Relaxed surfaces of CuNbF6 (P-31c)

Miller indices refer to the conventional cell with roughly a = 5.1 Å, c = 9.6 Å. A slab's termination, or an adsorbate's site, needn't be the most stable one. Unless it was free, the lattice is the bulk crystal's, which may come from another functional.

A (10-12) slab (8 Cu, 48 F and 8 Nb atoms), relaxed in r2SCAN:
64
Lattice="5.0728 0 0 0 12.9784 0 0 0 29.0384" pbc="T T F"
F 2.041 4.295 7.335
F 1.65 9.927 8.33
F 4.359 3.389 8.461
F 3.641 5.921 8.878
Nb 2.775 4.189 9.034
F 2.057 2.385 9.317
F 4.002 8.967 9.364
F 1.223 5.114 9.736
F 3.096 11.655 9.724
Cu 2.632 0.57 9.771
Cu 0.039 6.95 9.754
Nb 2.432 9.831 10.016
F 1.604 8.099 10.273
F 4.47 1.328 10.633
F 3.36 4.136 10.894
F 0.91 10.624 10.894
F 1.66 0.477 11.722
F 4.264 6.94 11.737
F 3.286 9.819 11.753
F 0.878 3.024 12.174
Nb 0.075 1.3 12.432
F 4.348 12.536 12.614
F 1.536 5.999 12.686
Cu 2.586 4.108 12.833
Cu 5.015 10.524 12.806
F 3.568 2.168 13.084
F 0.729 8.59 13.166
Nb 0 6.835 13.481
F 4.265 5.104 13.697
F 1.681 11.343 13.845
F 0.756 1.183 14.222
F 3.528 7.636 14.299
F 4.081 10.48 14.74
F 1.78 3.955 14.816
F 0.856 6.774 15.194
F 3.344 0.034 15.342
Nb 2.537 11.281 15.558
F 1.807 9.527 15.872
F 4.041 2.97 15.955
Cu 5.023 1.03 16.205
Cu 2.594 7.593 16.233
F 3.261 5.58 16.424
F 1.001 12.118 16.352
Nb 2.462 3.838 16.606
F 1.658 2.114 16.864
F 0.876 4.661 17.316
F 4.323 8.298 17.285
F 3.345 11.177 17.301
F 4.249 1.002 18.145
F 1.626 7.493 18.144
F 3.139 3.81 18.405
F 0.932 10.017 18.766
Nb 0.104 8.286 19.023
F 1.314 0.024 19.303
Cu 4.977 4.568 19.268
F 4.514 6.461 19.315
Cu 2.497 11.166 19.285
F 0.48 2.753 19.721
F 3.607 9.149 19.675
Nb 4.834 0.949 20.005
F 3.968 12.196 20.16
F 3.251 1.749 20.577
F 0.886 8.19 20.709
F 0.496 0.843 21.704

A (10-10) slab (6 Cu, 36 F and 6 Nb atoms), relaxed in r2SCAN:
48
Lattice="5.0728 0 0 0 9.552 0 0 0 29.2372" pbc="T T F"
F 4.225 1.326 7.43
F 0.848 3.449 7.43
Nb 0 2.388 8.695
F 1.501 1.178 8.847
F 3.572 3.598 8.847
F 4.208 1.312 10.091
F 0.865 3.464 10.091
F 4.183 6.082 10.233
F 0.89 8.246 10.233
Cu 2.505 0.104 10.273
Cu 2.568 4.672 10.273
F 1.539 6.002 11.473
F 3.533 8.326 11.473
Nb 0 7.164 11.559
F 1.746 1.283 11.929
F 3.326 3.493 11.929
F 4.335 6.047 12.928
F 0.737 8.281 12.928
F 4.086 1.243 13.289
Nb 2.536 2.388 13.275
F 0.987 3.533 13.289
Cu 0 0 14.619
F 1.714 1.277 14.617
F 3.359 3.499 14.617
Cu 0 4.776 14.619
F 1.714 6.053 14.621
F 3.359 8.275 14.621
F 4.086 6.019 15.948
F 0.987 8.309 15.948
Nb 2.536 7.164 15.963
F 4.335 1.271 16.309
F 0.737 3.505 16.309
F 1.746 6.059 17.308
F 3.326 8.269 17.308
Nb 0 2.388 17.679
F 1.539 1.226 17.764
F 3.533 3.55 17.764
F 4.183 1.306 19.004
F 0.89 3.47 19.004
Cu 2.505 4.88 18.964
Cu 2.568 9.448 18.964
F 4.208 6.088 19.146
F 0.865 8.24 19.146
F 1.501 5.954 20.391
F 3.572 8.374 20.391
Nb 0 7.164 20.542
F 4.225 6.102 21.807
F 0.848 8.225 21.807
